Relaxed surfaces of RbN6Hf2Zr2Ti (P-3m1)

Miller indices refer to the conventional cell with roughly a = 3.2 Å, c = 17.0 Å. A slab's termination, or an adsorbate's site, needn't be the most stable one. Unless it was free, the lattice is the bulk crystal's, which may come from another functional.

A (0001) slab (4 Hf, 12 N, 2 Rb, 2 Ti and 4 Zr atoms), relaxed in r2SCAN:
24
Lattice="3.2255 0 0 0 5.5868 0 0 0 32.93" pbc="T T F"
Rb 0 0.075 8.069
N 0 1.838 10.302
N 1.613 4.679 10.254
Hf 1.613 0.94 11.238
Hf 0 3.713 11.159
N 1.613 2.802 12.669
N 0 5.578 12.689
Zr 0 1.865 14.026
Zr 1.613 4.651 14.013
N 1.613 0.93 15.278
N 0 3.726 15.278
Ti 1.613 2.799 16.467
Ti 0 5.582 16.463
N 0 1.863 17.652
N 1.613 4.654 17.652
Zr 1.613 0.929 18.904
Zr 0 3.729 18.917
N 1.613 2.803 20.241
N 0 5.578 20.261
Hf 0 1.853 21.692
Hf 1.613 4.667 21.771
N 1.613 0.955 22.628
N 0 3.701 22.676
Rb 1.613 2.718 24.861

A (01-13) slab (10 Hf, 30 N, 5 Rb, 5 Ti and 10 Zr atoms), relaxed in r2SCAN with the first 21 atoms held:
60
Lattice="3.2255 0 0 -1.6128 18.9802 0 0 0 28.1173" pbc="T T F"
Hf 0 3.763 11.934
N 0 16.51 11.888
N 1.613 5.454 12.139
Zr 0 7.09 12.372
N 1.613 8.637 12.648
Ti 0 10.107 12.963
N 1.613 11.576 13.277
Zr 0 13.124 13.554
N 1.613 14.76 13.786
N 0 3.704 14.038
Hf 0 16.451 13.992
Rb 1.613 1.233 14.216
Hf 1.613 4.996 14.44
N 1.613 17.743 14.394
N 0 6.687 14.646
Zr 1.613 8.323 14.878
N 0 9.871 15.155
Ti 1.613 11.34 15.469
N 0 12.81 15.784
Zr 1.613 14.357 16.06
N 0 15.993 16.293
N 1.613 9.208 8.319
Ti 0 7.95 8.354
Rb 0 17.764 8.435
Zr 0 10.763 8.703
N 1.613 12.36 8.764
N 0 1.265 9.028
Hf 0 13.888 9.148
N 1.613 15.251 9.317
Hf 1.613 2.422 9.436
N 0 4.286 9.67
Zr 1.613 5.696 9.847
N 0 7.422 10.214
Ti 1.613 8.939 10.544
N 0 10.38 10.843
Zr 1.613 11.919 11.077
N 0 13.578 11.238
Hf 1.613 15.295 11.443
N 1.613 2.468 11.509
Rb 1.613 18.912 11.547
N 1.613 4.927 16.55
Hf 1.613 17.749 16.501
N 1.613 0.032 16.929
Rb 0 2.543 16.911
Hf 0 6.159 16.984
N 1.613 7.885 17.197
Zr 0 9.564 17.34
N 1.613 11.11 17.707
Ti 0 12.6 18.048
N 1.613 14.128 18.225
Zr 0 15.655 18.436
N 1.613 17.136 18.737
Hf 1.613 0.001 19.017
N 0 6.209 19.116
Hf 1.613 7.566 19.273
N 0 1.16 19.44
N 0 9.106 19.65
Zr 1.613 10.794 19.807
N 0 12.076 19.913
Rb 1.613 3.667 19.999

A (01-13) slab (10 Hf, 30 N, 5 Rb, 5 Ti and 10 Zr atoms), relaxed in r2SCAN with the first 21 atoms held:
60
Lattice="3.2255 0 0 -1.6128 18.9802 0 0 0 28.1557" pbc="T T F"
N 1.613 8.637 12.057
Ti 0 10.107 12.372
N 1.613 11.576 12.687
Zr 0 13.124 12.963
N 1.613 14.76 13.195
N 0 3.704 13.447
Hf 0 16.451 13.401
Rb 1.613 1.233 13.625
Hf 1.613 4.996 13.849
N 1.613 17.743 13.803
N 0 6.687 14.055
Zr 1.613 8.323 14.287
N 0 9.871 14.564
Ti 1.613 11.34 14.878
N 0 12.81 15.193
Zr 1.613 14.357 15.469
N 0 15.993 15.702
Hf 1.613 17.684 15.907
N 1.613 4.937 15.953
Rb 0 2.467 16.131
N 0 18.976 16.309
Rb 0 17.804 7.818
Zr 0 10.748 8.108
N 1.613 12.279 8.172
N 0 1.343 8.385
Hf 0 13.858 8.578
N 1.613 15.214 8.721
Hf 1.613 2.504 8.808
N 0 4.359 9.111
Zr 1.613 5.852 9.428
N 0 7.404 9.623
Ti 1.613 8.858 10.022
N 0 10.327 10.219
Zr 1.613 11.874 10.468
N 0 13.567 10.667
Hf 1.613 15.289 10.848
N 1.613 2.449 10.896
Rb 1.613 18.915 10.902
Hf 0 3.712 11.327
N 0 16.52 11.289
N 1.613 5.438 11.53
Zr 0 7.101 11.862
Hf 0 6.154 16.377
N 1.613 7.861 16.601
Zr 0 9.528 16.757
N 1.613 11.073 17.04
Ti 0 12.456 17.276
N 1.613 14.049 17.651
Zr 0 15.762 18.091
N 1.613 17.191 18.152
Hf 1.613 0.072 18.378
N 0 6.205 18.52
Hf 1.613 7.533 18.681
N 0 1.236 18.755
N 0 9.096 19.069
Zr 1.613 10.697 19.153
Rb 1.613 3.679 19.328
N 0 12.116 19.464
Ti 1.613 13.703 19.591
N 0 14.767 19.902

A (01-12) slab (8 Hf, 24 N, 4 Rb, 4 Ti and 8 Zr atoms), relaxed in r2SCAN:
48
Lattice="3.2255 0 0 0 17.923 0 0 0 28.1371" pbc="T T F"
N 1.613 9.634 8.431
Zr 0 10.904 8.61
N 1.613 12.605 8.944
Rb 0 0.109 9.33
Hf 0 14.077 9.487
N 1.613 15.414 9.841
N 1.613 2.473 10.25
Ti 1.613 9.105 10.293
N 0 10.379 10.707
Hf 0 3.56 10.813
Zr 1.613 11.906 11.183
N 1.613 5.348 11.331
N 0 13.545 11.52
Zr 0 6.742 11.707
Hf 1.613 15.208 11.94
N 1.613 8.353 12.287
Rb 1.613 0.846 12.609
N 0 16.36 12.571
Ti 0 9.851 12.794
N 0 3.291 12.881
N 1.613 11.268 13.313
Hf 1.613 4.479 13.48
Zr 0 12.798 13.78
N 0 6.175 13.905
N 1.613 14.36 14.232
Zr 1.613 7.738 14.357
Hf 0 16.056 14.657
N 0 9.267 14.824
Ti 1.613 10.684 15.343
N 1.613 17.244 15.256
Rb 0 1.766 15.528
N 1.613 4.175 15.566
N 0 12.183 15.85
Hf 0 5.327 16.197
Zr 1.613 13.794 16.43
N 1.613 6.99 16.617
N 0 15.187 16.806
Zr 0 8.63 16.954
Hf 1.613 16.975 17.324
N 1.613 10.156 17.43
Ti 0 11.43 17.845
N 0 0.139 17.887
N 0 5.121 18.297
Hf 1.613 6.458 18.65
Rb 1.613 2.503 18.807
N 0 7.93 19.193
Zr 1.613 9.631 19.527
N 0 10.901 19.706

A (01-11) slab (8 Hf, 24 N, 4 Rb, 4 Ti and 8 Zr atoms), relaxed in r2SCAN with the first 21 atoms held:
48
Lattice="3.2255 0 0 -1.6128 17.2576 0 0 0 28.227" pbc="T T F"
N 0 2.868 11.904
N 1.613 7.992 12.007
N 0 13.068 12.118
Hf 1.613 3.987 12.664
Ti 0 9.307 12.735
Hf 1.613 14.627 12.806
N 0 5.546 13.352
N 1.613 10.622 13.463
N 0 15.746 13.566
Rb 0 0.904 14.114
Zr 1.613 7.044 14.05
Zr 0 12.022 14.177
N 1.613 3.32 14.661
N 0 8.444 14.764
N 1.613 13.52 14.875
Hf 0 4.44 15.421
Ti 1.613 9.759 15.492
Hf 0 15.079 15.563
N 1.613 5.998 16.109
N 0 11.074 16.22
N 1.613 16.198 16.323
N 1.613 9.751 8.379
Zr 0 10.982 8.742
N 1.613 2.645 9.165
N 1.613 12.565 9.38
Hf 0 3.51 9.878
Ti 1.613 8.956 10.131
Hf 0 13.934 10.179
Rb 1.613 0.373 10.674
N 1.613 5.218 10.703
N 0 10.138 10.739
N 1.613 15.133 10.755
Zr 0 6.457 11.269
Zr 1.613 11.54 11.47
Zr 0 7.519 16.757
Zr 1.613 12.571 16.959
Rb 1.613 1.458 17.345
N 0 3.901 17.472
N 1.613 8.923 17.487
N 0 13.908 17.54
Hf 1.613 5.114 18.056
Ti 0 10.105 18.102
Hf 1.613 15.512 18.293
N 0 6.483 18.84
N 0 16.365 19.213
Zr 1.613 8.071 19.477
N 0 9.301 19.858
Rb 0 0.119 21.253
